Relaxed structures: Al0.125Ga0.875Sb/In0.125Al0.3125Ga0.5625Sb on GaSb(001)

Each layer is strained to the substrate's lattice, and an alloy is one quasirandom cell.

A superlattice of the two layers (Al13Ga33In2Sb48), relaxed in r2SCAN:
96
Lattice="8.6394 0 0 0 8.6394 0 0 0 37.1024" pbc="T T T"
Ga 0.004 4.322 0.738
Ga 4.317 4.324 0.744
Al 0.003 8.634 0.738
Ga 4.317 8.636 0.744
Sb 2.167 -0.001 2.287
Sb 2.16 4.319 2.28
Sb 6.481 4.327 2.269
Sb 6.474 8.628 2.276
Ga 2.165 2.161 3.819
Al 6.479 2.158 3.813
Ga 2.164 6.477 3.818
Ga 6.479 6.474 3.815
Sb 0.001 6.479 5.348
Sb 0.009 2.159 5.355
Sb 4.315 2.161 5.357
Sb 4.322 6.477 5.351
Ga 0.003 4.321 6.885
Ga 4.319 4.321 6.885
Ga 0.003 8.637 6.886
Ga 4.319 8.637 6.886
Sb 2.164 4.32 8.414
Sb 6.478 4.318 8.411
Sb 2.161 8.636 8.418
Sb 6.481 8.638 8.416
Ga 2.164 2.162 9.945
Ga 6.478 2.162 9.945
Ga 2.164 6.475 9.944
Ga 6.478 6.475 9.944
Sb 0.002 2.167 11.473
Sb 4.321 2.159 11.482
Sb 0.004 6.47 11.469
Sb 4.319 6.479 11.479
Ga 0.003 4.321 13.009
Ga 4.319 4.322 13.011
Al 0.002 8.635 13.009
Ga 4.318 8.636 13.015
Sb 2.163 4.319 14.548
Sb 6.479 4.325 14.541
Sb 6.476 8.63 14.548
Sb 2.166 8.638 14.555
Ga 2.165 2.161 16.085
Al 6.48 2.159 16.086
Ga 2.164 6.477 16.085
Ga 6.478 6.475 16.084
Sb 0.011 2.163 17.626
Sb 4.313 2.151 17.625
Sb 0.001 6.476 17.617
Sb 4.32 6.487 17.616
Ga 4.316 4.322 19.126
Ga 0.004 4.323 19.157
Al 0.006 8.638 19.175
Ga 4.317 8.636 19.172
Sb 2.18 4.325 20.678
Sb 6.46 4.328 20.664
Sb 2.17 8.632 20.73
Sb 6.471 8.638 20.717
Al 2.182 2.182 22.247
Ga 6.455 2.187 22.208
Al 2.183 6.456 22.266
Al 6.457 6.46 22.258
Sb 8.609 2.243 23.721
Sb 4.35 2.169 23.807
Sb 8.636 6.385 23.771
Sb 4.324 6.471 23.857
Al 4.35 0.02 25.388
In 8.61 0.015 25.381
Ga 4.34 4.299 25.381
Ga 8.609 4.292 25.375
Sb 2.155 4.235 26.87
Sb 2.243 0.098 26.967
Sb 6.473 4.318 26.962
Sb 6.399 8.636 27.066
Ga 2.177 2.194 28.54
Ga 6.464 2.186 28.546
In 2.166 6.457 28.543
Ga 6.457 6.449 28.555
Sb 0.001 2.175 30.065
Sb 4.321 2.186 30.104
Sb 4.4 6.462 30.192
Sb 8.544 6.47 30.159
Ga 4.34 0.027 31.658
Al 8.619 0.028 31.65
Ga 4.338 4.299 31.688
Ga 8.62 4.297 31.657
Sb 2.165 0.005 33.178
Sb 6.474 0.035 33.228
Sb 2.155 4.317 33.183
Sb 6.484 4.294 33.229
Al 2.16 2.162 34.742
Al 2.163 6.479 34.733
Ga 6.473 2.168 34.789
Al 6.478 6.482 34.751
Sb 0.002 2.163 36.305
Sb 4.314 2.162 36.314
Sb 0.007 6.475 36.291
Sb 4.314 6.479 36.301
